Relaxed structures from a DFT study of these cases:
- a 3-atom Ag cluster on bare β-Mo2N(001)
- a 4-atom Ag cluster on bare β-Mo2N(001)
- a 5-atom Ag cluster on bare β-Mo2N(001)
- a 6-atom Ag cluster on bare β-Mo2N(001)

They can include metastable forms and reference structures, such as a clean host or a free molecule. Learned potentials proposed many of the starting structures, and made any amorphous part.

A slab (AgMo64N32), relaxed in PBEsol with the first 48 atoms held:
97
Lattice="12.0144 0 0 0 12.0144 0 0 0 24.9" pbc="T T F"
Mo 3.004 0 2
Mo 9.011 0 2
Mo 0 3.004 2
Mo 6.007 3.004 2
Mo 3.004 6.007 2
Mo 9.011 6.007 2
Mo 0 9.011 2
Mo 6.007 9.011 2
N 4.505 1.502 2.11
N 10.513 1.502 2.11
N 1.502 4.505 2.11
N 7.509 4.505 2.11
N 4.505 7.509 2.11
N 10.513 7.509 2.11
N 1.502 10.513 2.11
N 7.509 10.513 2.11
Mo 0 0 2.221
Mo 6.007 0 2.221
Mo 3.004 3.004 2.221
Mo 9.011 3.004 2.221
Mo 0 6.007 2.221
Mo 6.007 6.007 2.221
Mo 3.004 9.011 2.221
Mo 9.011 9.011 2.221
Mo 1.502 1.502 3.975
Mo 7.509 1.502 3.975
Mo 4.505 4.505 3.975
Mo 10.513 4.505 3.975
Mo 1.502 7.509 3.975
Mo 7.509 7.509 3.975
Mo 4.505 10.513 3.975
Mo 10.513 10.513 3.975
N 3.004 0 4.085
N 9.011 0 4.085
N 0 3.004 4.085
N 6.007 3.004 4.085
N 3.004 6.007 4.085
N 9.011 6.007 4.085
N 0 9.011 4.085
N 6.007 9.011 4.085
Mo 4.505 1.502 4.196
Mo 10.513 1.502 4.196
Mo 1.502 4.505 4.196
Mo 7.509 4.505 4.196
Mo 4.505 7.509 4.196
Mo 10.513 7.509 4.196
Mo 1.502 10.513 4.196
Mo 7.509 10.513 4.196
N 1.501 1.502 6.06
N 7.513 1.498 6.063
N 4.505 4.506 6.061
N 10.513 4.504 6.06
N 1.502 7.509 6.061
N 7.509 7.51 6.06
N 4.506 10.512 6.06
N 10.509 10.517 6.063
Mo 12.013 0.003 6.163
Mo 3.006 3.008 6.154
Mo 9.013 3.002 6.163
Mo 0.005 6.009 6.154
Mo 6.002 6.005 6.154
Mo 3.002 9.006 6.154
Mo 9.008 9.013 6.163
Mo 6.009 12.012 6.163
Mo 3.004 0 6.272
Mo 9.011 0 6.272
Mo 0.002 3.005 6.27
Mo 6.009 3.002 6.266
Mo 3.004 6.008 6.266
Mo 9.011 6.007 6.272
Mo 6.006 9.009 6.27
Mo 12.012 9.013 6.266
Mo 4.511 1.496 7.938
Mo 10.515 1.504 7.938
Mo 7.515 4.5 7.938
Mo 10.507 7.514 7.938
Mo 1.496 10.518 7.938
Mo 7.507 10.511 7.938
Mo 1.494 1.497 8.033
Mo 7.504 1.507 8.037
Mo 1.517 4.521 7.974
Mo 10.508 4.497 8.032
Mo 4.489 7.493 7.974
Mo 7.514 7.518 8.032
Mo 4.513 10.518 8.032
Mo 10.518 10.508 8.037
Mo 4.505 4.506 8.052
Mo 1.502 7.509 8.052
N 12.008 0.003 8.324
N 3.009 2.977 8.279
N 9.014 2.998 8.324
N 6.035 6.002 8.279
N 11.987 6.013 8.279
N 2.998 9.038 8.279
N 9.008 9.017 8.324
N 6.014 12.011 8.324
Ag 3.003 6.007 9.932

A slab (AgMo64N32, net moment 0.2 μB), relaxed in r2SCAN+rVV10 with the first 48 atoms held:
97
Lattice="12.0144 0 0 0 12.0144 0 0 0 24.9" pbc="T T F"
Mo 3.004 0 2
Mo 9.011 0 2
Mo 0 3.004 2
Mo 6.007 3.004 2
Mo 3.004 6.007 2
Mo 9.011 6.007 2
Mo 0 9.011 2
Mo 6.007 9.011 2
N 4.505 1.502 2.11
N 10.513 1.502 2.11
N 1.502 4.505 2.11
N 7.509 4.505 2.11
N 4.505 7.509 2.11
N 10.513 7.509 2.11
N 1.502 10.513 2.11
N 7.509 10.513 2.11
Mo 0 0 2.221
Mo 6.007 0 2.221
Mo 3.004 3.004 2.221
Mo 9.011 3.004 2.221
Mo 0 6.007 2.221
Mo 6.007 6.007 2.221
Mo 3.004 9.011 2.221
Mo 9.011 9.011 2.221
Mo 1.502 1.502 3.975
Mo 7.509 1.502 3.975
Mo 4.505 4.505 3.975
Mo 10.513 4.505 3.975
Mo 1.502 7.509 3.975
Mo 7.509 7.509 3.975
Mo 4.505 10.513 3.975
Mo 10.513 10.513 3.975
N 3.004 0 4.085
N 9.011 0 4.085
N 0 3.004 4.085
N 6.007 3.004 4.085
N 3.004 6.007 4.085
N 9.011 6.007 4.085
N 0 9.011 4.085
N 6.007 9.011 4.085
Mo 4.505 1.502 4.196
Mo 10.513 1.502 4.196
Mo 1.502 4.505 4.196
Mo 7.509 4.505 4.196
Mo 4.505 7.509 4.196
Mo 10.513 7.509 4.196
Mo 1.502 10.513 4.196
Mo 7.509 10.513 4.196
N 1.5 1.501 6.075
N 7.512 1.496 6.079
N 4.504 4.504 6.074
N 10.512 4.503 6.074
N 1.5 7.508 6.074
N 7.507 7.508 6.075
N 4.505 10.51 6.075
N 10.507 10.516 6.079
Mo 12.012 0.003 6.183
Mo 3.005 3.008 6.171
Mo 9.014 3.001 6.183
Mo 0.005 6.008 6.17
Mo 6.001 6.005 6.17
Mo 3.002 9.004 6.17
Mo 9.007 9.012 6.183
Mo 6.009 12.01 6.183
Mo 0.002 3.006 6.304
Mo 6.009 3.001 6.297
Mo 3.003 6.007 6.3
Mo 9.01 6.006 6.304
Mo 6.002 9.005 6.304
Mo 12.011 9.012 6.297
Mo 3.002 12.013 6.304
Mo 9.009 12.013 6.304
Mo 4.51 1.495 7.96
Mo 10.514 1.502 7.961
Mo 1.517 4.521 7.997
Mo 7.514 4.499 7.961
Mo 4.489 7.492 8
Mo 10.506 7.513 7.96
Mo 1.495 10.517 7.961
Mo 7.506 10.51 7.96
Mo 1.492 1.495 8.063
Mo 7.501 1.508 8.068
Mo 4.504 4.506 8.08
Mo 10.506 4.495 8.063
Mo 1.502 7.507 8.08
Mo 7.516 7.518 8.063
Mo 4.514 10.519 8.063
Mo 10.519 10.505 8.068
N 3.008 2.975 8.313
N 6.035 6.002 8.312
N 11.986 6.011 8.313
N 2.998 9.038 8.312
N 12.006 0.002 8.368
N 9.012 2.995 8.368
N 9.008 9.018 8.369
N 6.014 12.011 8.369
Ag 3.003 6.007 10.007

A slab (AgMo64N32), relaxed in RPBE with the first 48 atoms held:
97
Lattice="12.0144 0 0 0 12.0144 0 0 0 24.9" pbc="T T F"
Mo 3.004 0 2
Mo 9.011 0 2
Mo 0 3.004 2
Mo 6.007 3.004 2
Mo 3.004 6.007 2
Mo 9.011 6.007 2
Mo 0 9.011 2
Mo 6.007 9.011 2
N 4.505 1.502 2.11
N 10.513 1.502 2.11
N 1.502 4.505 2.11
N 7.509 4.505 2.11
N 4.505 7.509 2.11
N 10.513 7.509 2.11
N 1.502 10.513 2.11
N 7.509 10.513 2.11
Mo 0 0 2.221
Mo 6.007 0 2.221
Mo 3.004 3.004 2.221
Mo 9.011 3.004 2.221
Mo 0 6.007 2.221
Mo 6.007 6.007 2.221
Mo 3.004 9.011 2.221
Mo 9.011 9.011 2.221
Mo 1.502 1.502 3.975
Mo 7.509 1.502 3.975
Mo 4.505 4.505 3.975
Mo 10.513 4.505 3.975
Mo 1.502 7.509 3.975
Mo 7.509 7.509 3.975
Mo 4.505 10.513 3.975
Mo 10.513 10.513 3.975
N 3.004 0 4.085
N 9.011 0 4.085
N 0 3.004 4.085
N 6.007 3.004 4.085
N 3.004 6.007 4.085
N 9.011 6.007 4.085
N 0 9.011 4.085
N 6.007 9.011 4.085
Mo 4.505 1.502 4.196
Mo 10.513 1.502 4.196
Mo 1.502 4.505 4.196
Mo 7.509 4.505 4.196
Mo 4.505 7.509 4.196
Mo 10.513 7.509 4.196
Mo 1.502 10.513 4.196
Mo 7.509 10.513 4.196
N 1.501 1.502 6.129
N 7.512 1.498 6.134
N 4.505 4.506 6.13
N 10.513 4.505 6.129
N 1.503 7.508 6.13
N 7.508 7.51 6.129
N 4.506 10.512 6.129
N 10.509 10.516 6.134
Mo 0.007 6.008 6.25
Mo 6 6.006 6.25
Mo 12.013 0.003 6.256
Mo 3.005 3.01 6.25
Mo 9.014 3.002 6.256
Mo 3.003 9.004 6.25
Mo 9.008 9.012 6.256
Mo 6.009 12.012 6.256
Mo 3.004 0 6.359
Mo 9.011 0 6.359
Mo 0.003 3.007 6.358
Mo 6.009 3.002 6.353
Mo 3.004 6.007 6.356
Mo 9.011 6.007 6.359
Mo 6.004 9.008 6.358
Mo 12.013 9.013 6.353
Mo 1.492 1.496 8.14
Mo 4.512 1.495 8.06
Mo 7.504 1.507 8.147
Mo 10.515 1.504 8.06
Mo 1.519 4.523 8.1
Mo 7.515 4.499 8.06
Mo 10.507 4.495 8.14
Mo 4.488 7.491 8.1
Mo 7.515 7.519 8.14
Mo 10.506 7.515 8.06
Mo 1.495 10.519 8.06
Mo 4.515 10.519 8.14
Mo 7.507 10.511 8.06
Mo 10.517 10.508 8.147
Mo 4.5 4.511 8.163
Mo 1.508 7.503 8.163
N 3.009 2.973 8.431
N 6.038 6.003 8.43
N 11.984 6.012 8.431
N 2.999 9.042 8.431
N 12.007 0.003 8.482
N 9.014 2.996 8.482
N 9.008 9.018 8.482
N 6.015 12.011 8.482
Ag 3.004 6.007 10.215

A slab (Ag3Mo64N32), relaxed in PBEsol with the first 48 atoms held:
99
Lattice="12.0144 0 0 0 12.0144 0 0 0 24.9" pbc="T T F"
Mo 3.004 0 2
Mo 9.011 0 2
Mo 0 3.004 2
Mo 6.007 3.004 2
Mo 3.004 6.007 2
Mo 9.011 6.007 2
Mo 0 9.011 2
Mo 6.007 9.011 2
N 4.505 1.502 2.11
N 10.513 1.502 2.11
N 1.502 4.505 2.11
N 7.509 4.505 2.11
N 4.505 7.509 2.11
N 10.513 7.509 2.11
N 1.502 10.513 2.11
N 7.509 10.513 2.11
Mo 0 0 2.221
Mo 6.007 0 2.221
Mo 3.004 3.004 2.221
Mo 9.011 3.004 2.221
Mo 0 6.007 2.221
Mo 6.007 6.007 2.221
Mo 3.004 9.011 2.221
Mo 9.011 9.011 2.221
Mo 1.502 1.502 3.975
Mo 7.509 1.502 3.975
Mo 4.505 4.505 3.975
Mo 10.513 4.505 3.975
Mo 1.502 7.509 3.975
Mo 7.509 7.509 3.975
Mo 4.505 10.513 3.975
Mo 10.513 10.513 3.975
N 3.004 0 4.085
N 9.011 0 4.085
N 0 3.004 4.085
N 6.007 3.004 4.085
N 3.004 6.007 4.085
N 9.011 6.007 4.085
N 0 9.011 4.085
N 6.007 9.011 4.085
Mo 4.505 1.502 4.196
Mo 10.513 1.502 4.196
Mo 1.502 4.505 4.196
Mo 7.509 4.505 4.196
Mo 4.505 7.509 4.196
Mo 10.513 7.509 4.196
Mo 1.502 10.513 4.196
Mo 7.509 10.513 4.196
Mo 9.005 9.006 6.008
N 1.5 1.5 6.065
N 7.506 1.502 6.068
N 4.508 4.508 6.064
N 10.512 4.504 6.057
N 1.502 7.506 6.068
N 7.503 7.503 6.053
N 4.504 10.512 6.057
N 10.511 10.511 6.051
Mo 6.008 0.009 6.167
Mo 3.005 3.005 6.159
Mo 9.005 3 6.159
Mo 0.009 6.008 6.167
Mo 6.019 6.019 6.179
Mo 3 9.006 6.158
Mo 12.004 12.004 6.169
Mo 3.016 0.007 6.27
Mo 9.024 0.017 6.255
Mo 0.007 3.016 6.27
Mo 6.003 3.006 6.266
Mo 3.006 6.004 6.266
Mo 9.009 6.004 6.266
Mo 0.017 9.024 6.255
Mo 6.004 9.009 6.266
Mo 7.508 4.501 7.949
Mo 4.501 7.507 7.949
Mo 1.518 1.518 8.035
Mo 4.498 1.506 7.952
Mo 10.487 1.499 7.985
Mo 1.506 4.498 7.952
Mo 4.508 4.508 8.038
Mo 10.517 4.529 8.031
Mo 7.475 7.474 8.043
Mo 10.496 7.517 7.971
N 9.006 9.006 8.028
Mo 1.498 10.487 7.985
Mo 4.529 10.517 8.031
Mo 7.517 10.496 7.971
Mo 7.521 1.494 8.059
Mo 1.495 7.521 8.059
Mo 10.577 10.577 8.064
N 0.05 0.05 8.295
N 5.984 0.019 8.299
N 3.012 3.012 8.325
N 9.009 3.039 8.286
N 0.019 5.985 8.299
N 5.997 5.997 8.345
N 3.039 9.009 8.287
Ag 11.938 9.011 9.936
Ag 9.011 11.937 9.936
Ag 9.216 9.214 10.385

A slab (Ag3Mo64N32), relaxed in PBEsol with the first 48 atoms held:
99
Lattice="12.0144 0 0 0 12.0144 0 0 0 24.9" pbc="T T F"
Mo 3.004 0 2
Mo 9.011 0 2
Mo 0 3.004 2
Mo 6.007 3.004 2
Mo 3.004 6.007 2
Mo 9.011 6.007 2
Mo 0 9.011 2
Mo 6.007 9.011 2
N 4.505 1.502 2.11
N 10.513 1.502 2.11
N 1.502 4.505 2.11
N 7.509 4.505 2.11
N 4.505 7.509 2.11
N 10.513 7.509 2.11
N 1.502 10.513 2.11
N 7.509 10.513 2.11
Mo 0 0 2.221
Mo 6.007 0 2.221
Mo 3.004 3.004 2.221
Mo 9.011 3.004 2.221
Mo 0 6.007 2.221
Mo 6.007 6.007 2.221
Mo 3.004 9.011 2.221
Mo 9.011 9.011 2.221
Mo 1.502 1.502 3.975
Mo 7.509 1.502 3.975
Mo 4.505 4.505 3.975
Mo 10.513 4.505 3.975
Mo 1.502 7.509 3.975
Mo 7.509 7.509 3.975
Mo 4.505 10.513 3.975
Mo 10.513 10.513 3.975
N 3.004 0 4.085
N 9.011 0 4.085
N 0 3.004 4.085
N 6.007 3.004 4.085
N 3.004 6.007 4.085
N 9.011 6.007 4.085
N 0 9.011 4.085
N 6.007 9.011 4.085
Mo 4.505 1.502 4.196
Mo 10.513 1.502 4.196
Mo 1.502 4.505 4.196
Mo 7.509 4.505 4.196
Mo 4.505 7.509 4.196
Mo 10.513 7.509 4.196
Mo 1.502 10.513 4.196
Mo 7.509 10.513 4.196
Mo 9.01 9.012 6.037
N 1.497 1.502 6.064
N 7.51 1.499 6.066
N 4.505 4.51 6.064
N 10.515 4.502 6.058
N 1.505 7.506 6.058
N 7.508 7.508 6.055
N 4.508 10.512 6.066
N 10.513 10.514 6.055
Mo 6.008 0 6.171
Mo 3 3.008 6.156
Mo 9.007 3.002 6.153
Mo 0.001 6.006 6.163
Mo 6.017 6.022 6.173
Mo 3.005 9.015 6.153
Mo 12 12.005 6.173
Mo 3 0.002 6.266
Mo 9.017 0.005 6.262
Mo 0.004 3.009 6.27
Mo 6.005 3.008 6.266
Mo 2.998 6.003 6.27
Mo 9.012 6.003 6.265
Mo 0.004 9.009 6.265
Mo 6.003 9.005 6.262
Mo 4.495 1.512 7.942
Mo 1.504 4.503 7.943
Mo 7.508 4.499 7.942
Mo 10.52 7.502 7.942
Mo 1.508 10.514 7.942
Mo 1.51 1.506 8.034
Mo 10.49 1.493 7.975
Mo 4.502 4.498 8.034
Mo 10.517 4.516 8.031
Mo 1.491 7.505 8.031
Mo 4.514 7.532 7.975
Mo 7.523 10.499 7.999
Mo 7.519 1.504 8.051
Mo 7.466 7.466 8.057
N 9.053 8.969 8.064
Mo 4.504 10.503 8.051
Mo 10.556 10.556 8.056
N 0.037 0.018 8.316
N 5.973 0.034 8.284
N 2.996 3.012 8.325
N 9.011 3.032 8.284
N 0.014 5.993 8.321
N 5.99 5.971 8.317
N 2.975 9.011 8.284
Ag 6.032 8.998 9.93
Ag 9.023 11.987 9.93
Ag 8.691 9.327 10.427

A slab (Ag3Mo64N32, net moment 0.7 μB), relaxed in r2SCAN+rVV10 with the first 48 atoms held:
99
Lattice="12.0144 0 0 0 12.0144 0 0 0 24.9" pbc="T T F"
Mo 3.004 0 2
Mo 9.011 0 2
Mo 0 3.004 2
Mo 6.007 3.004 2
Mo 3.004 6.007 2
Mo 9.011 6.007 2
Mo 0 9.011 2
Mo 6.007 9.011 2
N 4.505 1.502 2.11
N 10.513 1.502 2.11
N 1.502 4.505 2.11
N 7.509 4.505 2.11
N 4.505 7.509 2.11
N 10.513 7.509 2.11
N 1.502 10.513 2.11
N 7.509 10.513 2.11
Mo 0 0 2.221
Mo 6.007 0 2.221
Mo 3.004 3.004 2.221
Mo 9.011 3.004 2.221
Mo 0 6.007 2.221
Mo 6.007 6.007 2.221
Mo 3.004 9.011 2.221
Mo 9.011 9.011 2.221
Mo 1.502 1.502 3.975
Mo 7.509 1.502 3.975
Mo 4.505 4.505 3.975
Mo 10.513 4.505 3.975
Mo 1.502 7.509 3.975
Mo 7.509 7.509 3.975
Mo 4.505 10.513 3.975
Mo 10.513 10.513 3.975
N 3.004 0 4.085
N 9.011 0 4.085
N 0 3.004 4.085
N 6.007 3.004 4.085
N 3.004 6.007 4.085
N 9.011 6.007 4.085
N 0 9.011 4.085
N 6.007 9.011 4.085
Mo 4.505 1.502 4.196
Mo 10.513 1.502 4.196
Mo 1.502 4.505 4.196
Mo 7.509 4.505 4.196
Mo 4.505 7.509 4.196
Mo 10.513 7.509 4.196
Mo 1.502 10.513 4.196
Mo 7.509 10.513 4.196
Mo 9.007 9.013 5.996
N 1.492 1.498 6.084
N 7.507 1.496 6.08
N 4.507 4.513 6.084
N 10.514 4.499 6.074
N 1.504 7.504 6.074
N 7.511 7.51 6.071
N 4.506 10.51 6.081
N 10.508 10.507 6.073
Mo 6.005 0.001 6.188
Mo 2.998 3.01 6.179
Mo 9.006 2.999 6.169
Mo 0 6.007 6.187
Mo 6.02 6.03 6.2
Mo 3.007 9.015 6.17
Mo 11.992 12.001 6.199
Mo 2.996 0 6.299
Mo 9.02 0.008 6.294
Mo 6.005 3.009 6.298
Mo 12.013 3.004 6.306
Mo 3 6.006 6.305
Mo 9.008 5.998 6.294
Mo 0.005 9.011 6.294
Mo 5.995 8.998 6.295
Mo 4.494 1.511 7.962
Mo 10.488 1.496 8.004
Mo 1.503 4.502 7.964
Mo 7.509 4.496 7.965
Mo 4.512 7.534 8.003
Mo 10.504 7.516 7.957
N 9.037 8.983 8.024
Mo 1.51 10.512 7.965
Mo 7.53 10.491 7.996
Mo 1.519 1.51 8.069
Mo 7.519 1.494 8.08
Mo 4.496 4.49 8.069
Mo 10.518 4.53 8.062
Mo 7.45 7.441 8.09
Mo 1.479 7.504 8.061
Mo 4.514 10.504 8.081
Mo 10.581 10.574 8.09
N 5.973 0.035 8.325
N 9.011 3.033 8.319
N 2.975 9.011 8.32
N 0.051 0.031 8.371
N 2.996 3.012 8.379
N 0.011 5.997 8.366
N 5.976 5.956 8.372
Ag 6.082 9.009 9.999
Ag 9.013 11.94 9.998
Ag 8.79 9.234 10.445

A slab (Ag3Mo64N32), relaxed in RPBE with the first 48 atoms held:
99
Lattice="12.0144 0 0 0 12.0144 0 0 0 24.9" pbc="T T F"
Mo 3.004 0 2
Mo 9.011 0 2
Mo 0 3.004 2
Mo 6.007 3.004 2
Mo 3.004 6.007 2
Mo 9.011 6.007 2
Mo 0 9.011 2
Mo 6.007 9.011 2
N 4.505 1.502 2.11
N 10.513 1.502 2.11
N 1.502 4.505 2.11
N 7.509 4.505 2.11
N 4.505 7.509 2.11
N 10.513 7.509 2.11
N 1.502 10.513 2.11
N 7.509 10.513 2.11
Mo 0 0 2.221
Mo 6.007 0 2.221
Mo 3.004 3.004 2.221
Mo 9.011 3.004 2.221
Mo 0 6.007 2.221
Mo 6.007 6.007 2.221
Mo 3.004 9.011 2.221
Mo 9.011 9.011 2.221
Mo 1.502 1.502 3.975
Mo 7.509 1.502 3.975
Mo 4.505 4.505 3.975
Mo 10.513 4.505 3.975
Mo 1.502 7.509 3.975
Mo 7.509 7.509 3.975
Mo 4.505 10.513 3.975
Mo 10.513 10.513 3.975
N 3.004 0 4.085
N 9.011 0 4.085
N 0 3.004 4.085
N 6.007 3.004 4.085
N 3.004 6.007 4.085
N 9.011 6.007 4.085
N 0 9.011 4.085
N 6.007 9.011 4.085
Mo 4.505 1.502 4.196
Mo 10.513 1.502 4.196
Mo 1.502 4.505 4.196
Mo 7.509 4.505 4.196
Mo 4.505 7.509 4.196
Mo 10.513 7.509 4.196
Mo 1.502 10.513 4.196
Mo 7.509 10.513 4.196
N 1.496 1.5 6.136
N 7.51 1.499 6.136
N 4.508 4.511 6.136
N 10.514 4.502 6.128
N 1.505 7.507 6.127
N 7.508 7.508 6.115
Mo 9.006 9.015 6.122
N 4.509 10.512 6.136
N 10.514 10.514 6.115
Mo 3 3.007 6.251
Mo 9.005 3.001 6.251
Mo 6.018 6.026 6.266
Mo 12.013 6.009 6.255
Mo 3.007 9.017 6.251
Mo 6.012 12.009 6.27
Mo 11.996 12.004 6.266
Mo 2.999 0 6.355
Mo 9.012 0.001 6.35
Mo 0.004 3.007 6.357
Mo 6.007 3.008 6.355
Mo 3 6.004 6.357
Mo 9.017 6.007 6.352
Mo 0 9.005 6.352
Mo 6.006 9.01 6.35
Mo 1.518 1.509 8.144
Mo 4.497 1.511 8.063
Mo 10.491 1.49 8.096
Mo 1.503 4.504 8.063
Mo 4.498 4.489 8.144
Mo 7.507 4.501 8.06
Mo 10.521 4.516 8.138
Mo 1.492 7.501 8.138
Mo 4.517 7.53 8.096
Mo 10.516 7.506 8.068
Mo 1.506 10.514 8.061
Mo 7.518 10.505 8.121
Mo 7.532 1.497 8.162
Mo 7.461 7.471 8.162
N 9.04 8.982 8.182
Mo 4.51 10.49 8.162
Mo 10.55 10.56 8.162
N 5.974 0.033 8.436
N 9.013 3.035 8.442
N 2.973 9.009 8.442
N 0.04 0.021 8.467
N 2.996 3.011 8.491
N 0.013 5.994 8.478
N 5.986 5.967 8.467
Ag 6.069 8.986 10.213
Ag 9.036 11.954 10.213
Ag 8.857 9.166 10.733

A slab (Ag4Mo64N32), relaxed in PBEsol with the first 48 atoms held:
100
Lattice="12.0144 0 0 0 12.0144 0 0 0 24.9" pbc="T T F"
Mo 3.004 0 2
Mo 9.011 0 2
Mo 0 3.004 2
Mo 6.007 3.004 2
Mo 3.004 6.007 2
Mo 9.011 6.007 2
Mo 0 9.011 2
Mo 6.007 9.011 2
N 4.505 1.502 2.11
N 10.513 1.502 2.11
N 1.502 4.505 2.11
N 7.509 4.505 2.11
N 4.505 7.509 2.11
N 10.513 7.509 2.11
N 1.502 10.513 2.11
N 7.509 10.513 2.11
Mo 0 0 2.221
Mo 6.007 0 2.221
Mo 3.004 3.004 2.221
Mo 9.011 3.004 2.221
Mo 0 6.007 2.221
Mo 6.007 6.007 2.221
Mo 3.004 9.011 2.221
Mo 9.011 9.011 2.221
Mo 1.502 1.502 3.975
Mo 7.509 1.502 3.975
Mo 4.505 4.505 3.975
Mo 10.513 4.505 3.975
Mo 1.502 7.509 3.975
Mo 7.509 7.509 3.975
Mo 4.505 10.513 3.975
Mo 10.513 10.513 3.975
N 3.004 0 4.085
N 9.011 0 4.085
N 0 3.004 4.085
N 6.007 3.004 4.085
N 3.004 6.007 4.085
N 9.011 6.007 4.085
N 0 9.011 4.085
N 6.007 9.011 4.085
Mo 4.505 1.502 4.196
Mo 10.513 1.502 4.196
Mo 1.502 4.505 4.196
Mo 7.509 4.505 4.196
Mo 4.505 7.509 4.196
Mo 10.513 7.509 4.196
Mo 1.502 10.513 4.196
Mo 7.509 10.513 4.196
N 10.512 4.505 6.043
Mo -0.001 6.008 5.976
N 1.503 7.51 6.043
N 1.506 1.496 6.057
N 7.513 1.505 6.065
N 4.508 4.506 6.067
N 7.506 7.508 6.068
N 4.502 10.51 6.065
N 10.509 10.518 6.057
Mo -0.001 0.001 6.167
Mo 6.007 0 6.156
Mo 3.021 2.995 6.153
Mo 9.02 3.017 6.175
Mo 12.001 2.984 6.249
Mo 6.007 6.008 6.169
Mo 0.011 9.028 6.25
Mo 2.996 8.997 6.176
Mo 8.995 9.018 6.154
Mo 3.002 0.002 6.276
Mo 9.014 0 6.276
Mo 6.003 3.002 6.276
Mo 3.024 6.033 6.257
Mo 8.992 5.983 6.256
Mo 6.01 9.011 6.276
Mo 4.513 1.497 7.946
Mo 1.482 4.494 7.944
Mo 10.534 7.519 7.945
Mo 7.501 10.516 7.946
Mo 1.488 1.529 8.03
Mo 7.49 1.488 8.035
Mo 10.525 1.497 7.955
Mo 7.533 4.535 7.995
N 0 6.006 7.97
Mo 4.482 7.48 7.995
Mo 1.491 10.519 7.954
Mo 4.524 10.526 8.035
Mo 10.526 10.487 8.029
Mo 10.461 4.415 8.055
Mo 4.465 4.525 8.054
Mo 7.55 7.49 8.054
Mo 1.552 7.599 8.056
N 0 0 8.311
N 6.007 -0.001 8.332
N 8.978 2.945 8.315
N 3.024 2.967 8.282
N 6.007 6.007 8.289
N 8.992 9.047 8.283
N 3.035 9.069 8.317
Ag 2.623 5.974 9.99
Ag 9.388 6.033 9.99
Ag 0.031 4.551 10.36
Ag 11.99 7.387 10.37

A slab (Ag4Mo64N32), relaxed in PBEsol with the first 48 atoms held:
100
Lattice="12.0144 0 0 0 12.0144 0 0 0 24.9" pbc="T T F"
Mo 3.004 0 2
Mo 9.011 0 2
Mo 0 3.004 2
Mo 6.007 3.004 2
Mo 3.004 6.007 2
Mo 9.011 6.007 2
Mo 0 9.011 2
Mo 6.007 9.011 2
N 4.505 1.502 2.11
N 10.513 1.502 2.11
N 1.502 4.505 2.11
N 7.509 4.505 2.11
N 4.505 7.509 2.11
N 10.513 7.509 2.11
N 1.502 10.513 2.11
N 7.509 10.513 2.11
Mo 0 0 2.221
Mo 6.007 0 2.221
Mo 3.004 3.004 2.221
Mo 9.011 3.004 2.221
Mo 0 6.007 2.221
Mo 6.007 6.007 2.221
Mo 3.004 9.011 2.221
Mo 9.011 9.011 2.221
Mo 1.502 1.502 3.975
Mo 7.509 1.502 3.975
Mo 4.505 4.505 3.975
Mo 10.513 4.505 3.975
Mo 1.502 7.509 3.975
Mo 7.509 7.509 3.975
Mo 4.505 10.513 3.975
Mo 10.513 10.513 3.975
N 3.004 0 4.085
N 9.011 0 4.085
N 0 3.004 4.085
N 6.007 3.004 4.085
N 3.004 6.007 4.085
N 9.011 6.007 4.085
N 0 9.011 4.085
N 6.007 9.011 4.085
Mo 4.505 1.502 4.196
Mo 10.513 1.502 4.196
Mo 1.502 4.505 4.196
Mo 7.509 4.505 4.196
Mo 4.505 7.509 4.196
Mo 10.513 7.509 4.196
Mo 1.502 10.513 4.196
Mo 7.509 10.513 4.196
N 7.509 1.503 6.047
Mo 9.011 3.007 5.983
N 1.503 1.503 6.065
N 4.504 4.509 6.067
N 10.516 4.508 6.052
N 1.5 7.506 6.064
N 7.507 7.513 6.057
N 4.51 10.513 6.064
N 10.517 10.511 6.066
Mo 6.019 0.012 6.168
Mo 3.005 3.004 6.156
Mo 6 6.007 6.161
Mo 12.005 5.989 6.178
Mo 3.007 9.007 6.155
Mo 9.017 9.015 6.157
Mo 0.007 12.007 6.162
Mo 8.998 11.998 6.249
Mo 3.005 0.001 6.27
Mo 0.012 3.017 6.259
Mo 5.993 2.994 6.255
Mo 3.003 6.01 6.272
Mo 9.011 6.013 6.259
Mo 0 9.007 6.268
Mo 6.005 9.005 6.272
Mo 4.502 7.514 7.945
Mo 10.511 7.517 7.942
Mo 1.516 10.505 7.942
Mo 1.483 1.513 8.05
Mo 4.518 1.527 7.983
Mo 10.511 1.511 7.966
N 9.002 3.013 7.986
Mo 1.486 4.483 7.984
Mo 7.517 4.498 7.958
Mo 1.508 7.513 8.034
Mo 7.509 7.491 8.027
Mo 4.482 10.504 8.032
Mo 7.544 10.527 7.978
Mo 7.452 1.435 8.057
Mo 4.524 4.497 8.055
Mo 10.549 4.563 8.054
Mo 10.489 10.525 8.053
N 3.001 3.006 8.273
N 0.014 6.049 8.327
N 5.992 6.036 8.298
N 3.004 9.001 8.331
N 9.012 8.982 8.292
N 0.036 11.972 8.278
N 5.963 11.964 8.295
Ag 9.02 0.129 9.945
Ag 6.196 3.001 9.954
Ag 11.825 2.975 9.953
Ag 9.016 2.895 10.357
